Computed properties of Ca2Mg5Si3 (P4mm)

This crystal was modelled from Sr2Mg5Si3 (P4mm; itself a constructed crystal) by replacing Sr by Ca.

How was it computed?
VASP relaxed the cell in r2SCAN, with PBE PAW potentials (Mg, Si, Ca_sv), a 520 eV cutoff, Gaussian smearing of 0.1 eV. A copy was also relaxed with PBEsol (VASP) and the machine-learned potential PET-MAD-S 1.6.

Computing times, on virtual CPUs of a shared Intel Xeon server
Method | k-points | One run
r2SCAN (VASP) | 7×7×3 | 2.7 min on 1 CPU
PBEsol (VASP) | 7×7×3 | 76 s on 1 CPU
PET-MAD-S 1.6 | n/a | under 1 s on 1 CPU
One run is the wall time to compute the 10-atom cell from scratch, at fixed geometry with those k-points, plus any analysis of its bands, orbitals and charges, which differs between methods.

Optical values are for the mean permittivity over polarisations, from direct transitions, broadened by 0.1 eV or more, and lack excitons, local fields and phonons. They have a k-mesh of their own (12×12×6), which can leave them a few per cent off. Free electrons have Gaussian fillings of 0.2 eV here, and an assumed damping of 0.1 eV. In tests on known metals, the reflectance of orange or red light was typically 5 points off, but up to 30 in coloured ones such as copper and gold. In tests on known crystals, the index and extinction at 193 nm were typically 0.1 off, and at times 0.6.

Where are the atoms?
data_Ca2Mg5Si3
_symmetry_space_group_name_H-M 'P4mm'
_symmetry_Int_Tables_number 99
_cell_length_a 4.365
_cell_length_b 4.365
_cell_length_c 11.863
_cell_angle_alpha 90
_cell_angle_beta 90
_cell_angle_gamma 90
loop_
_atom_site_label
_atom_site_fract_x
_atom_site_fract_y
_atom_site_fract_z
Mg1 0 0 0.5923
Mg2 0 0.5 0.2358
Mg3 0 0.5 0.7629
Si1 0 0 0.372
Si2 0.5 0.5 0.0988
Si3 0.5 0.5 0.9003
Ca1 0 0 0.9963
Ca2 0.5 0.5 0.4703

What does the calculation predict?
Property | Method and value
Formation energy (eV/atom) | r2SCAN gives −0.282, PBEsol gives −0.263, PET-MAD-S 1.6 gives −0.280
Volume per atom (Å³) | r2SCAN gives 22.60, PBEsol gives 22.29, PET-MAD-S 1.6 gives 22.67
Reflectance at 589 nm (%) | r2SCAN gives 47.9, PBEsol gives 57.3
Refractive index at 589 nm | r2SCAN gives 3.97, PBEsol gives 3.66
Extinction coefficient at 193 nm | r2SCAN gives 1.94, PBEsol gives 1.86
Bulk modulus (GPa) | PET-MAD-S 1.6 gives 48

It has no band gap in r2SCAN.

What is known of its stability?
At 0 K, PET-MAD-S 1.6 finds no imaginary vibration in a supercell of 40 atoms.